Relaxed crystal structures

Rb2SeCl2F4 (I4/mmm), relaxed in r2SCAN:
{"group": "I4/mmm", "cell": {"a": 7, "c": 9.295}, "sites": [["Rb", "4d", 0, 0.5, 0.25], ["Se", "2a", 0, 0, 0], ["Cl", "4e", 0, 0, 0.2653], ["F", "8i", 0.275, 0, 0]]}

Rb2CdCl4 (I4/mmm), relaxed in r2SCAN:
{"group": "I4/mmm", "cell": {"a": 5.222, "c": 16.235}, "sites": [["Rb", "4e", 0, 0, 0.3604], ["Cd", "2a", 0, 0, 0], ["Cl", "4c", 0, 0.5, 0], ["Cl", "4e", 0, 0, 0.1601]]}

Rb4OBr2 (I4/mmm), relaxed in r2SCAN:
{"group": "I4/mmm", "cell": {"a": 5.437, "c": 17.294}, "sites": [["Br", "4e", 0, 0, 0.3584], ["O", "2a", 0, 0, 0], ["Rb", "4c", 0, 0.5, 0], ["Rb", "4e", 0, 0, 0.1546]]}

Rb2MgI4 (I4/mmm), relaxed in r2SCAN:
{"group": "I4/mmm", "cell": {"a": 5.817, "c": 18.232}, "sites": [["Rb", "4e", 0, 0, 0.3611], ["Mg", "2a", 0, 0, 0], ["I", "4c", 0, 0.5, 0], ["I", "4e", 0, 0, 0.1604]]}

Rb4AuI3 (I4/mmm), relaxed in r2SCAN:
{"group": "I4/mmm", "cell": {"a": 7.317, "c": 14.599}, "sites": [["Au", "2a", 0, 0, 0], ["I", "2b", 0, 0, 0.5], ["I", "4d", 0, 0.5, 0.25], ["Rb", "4c", 0, 0.5, 0], ["Rb", "4e", 0, 0, 0.2422]]}

Rb2K4Te3 (I4/mmm), relaxed in r2SCAN:
{"group": "I4/mmm", "cell": {"a": 5.87, "c": 24.936}, "sites": [["Te", "2a", 0, 0, 0], ["Te", "4e", 0, 0, 0.3386], ["Rb", "4d", 0, 0.5, 0.25], ["K", "8g", 0, 0.5, 0.0811]]}

Ar3Rb2K4Te3 (I4/mmm), relaxed in r2SCAN:
{"group": "I4/mmm", "cell": {"a": 5.972, "c": 25.386}, "sites": [["Te", "2a", 0, 0, 0], ["Te", "4e", 0, 0, 0.338], ["Rb", "4d", 0, 0.5, 0.25], ["K", "8g", 0, 0.5, 0.0815], ["Ar", "2b", 0, 0, 0.5], ["Ar", "4e", 0, 0, 0.1668]]}

Rb2K4Kr3Te3 (I4/mmm), relaxed in r2SCAN:
{"group": "I4/mmm", "cell": {"a": 6.033, "c": 25.65}, "sites": [["Te", "2a", 0, 0, 0], ["Te", "4e", 0, 0, 0.3377], ["Rb", "4d", 0, 0.5, 0.25], ["K", "8g", 0, 0.5, 0.0816], ["Kr", "2b", 0, 0, 0.5], ["Kr", "4e", 0, 0, 0.1657]]}

Rb4K2Kr3Te3 (I4/mmm), relaxed in r2SCAN:
{"group": "I4/mmm", "cell": {"a": 6.102, "c": 25.948}, "sites": [["Te", "2a", 0, 0, 0], ["Te", "4e", 0, 0, 0.329], ["K", "4d", 0, 0.5, 0.25], ["Rb", "8g", 0, 0.5, 0.085], ["Kr", "2b", 0, 0, 0.5], ["Kr", "4e", 0, 0, 0.1673]]}

Rb4K2Xe3Te3 (I4/mmm), relaxed in r2SCAN:
{"group": "I4/mmm", "cell": {"a": 6.218, "c": 26.435}, "sites": [["Te", "2a", 0, 0, 0], ["Te", "4e", 0, 0, 0.3295], ["K", "4d", 0, 0.5, 0.25], ["Rb", "8g", 0, 0.5, 0.0848], ["Xe", "2b", 0, 0, 0.5], ["Xe", "4e", 0, 0, 0.1682]]}
